Relaxed surfaces of RaAl2Ge2 (I4/mmm)

Miller indices refer to the conventional cell with roughly a = 4.2 Å, c = 14.3 Å. A slab's termination, or an adsorbate's site, needn't be the most stable one. Unless it was free, the lattice is the bulk crystal's, which may come from another functional.

A (001) slab with Ra beyond the crystal's formula (Al4Ge4Ra3), relaxed in r2SCAN:
11
Lattice="4.1775 0 0 0 4.1775 0 0 0 30.108" pbc="T T F"
Ra 0 0 8.396
Ge 2.089 2.089 10.015
Al 2.089 0 11.559
Al 0 2.089 11.559
Ge 0 0 13.057
Ra 2.089 2.089 15.054
Ge 0 0 17.051
Al 2.089 0 18.549
Al 0 2.089 18.549
Ge 2.089 2.089 20.093
Ra 0 0 21.712
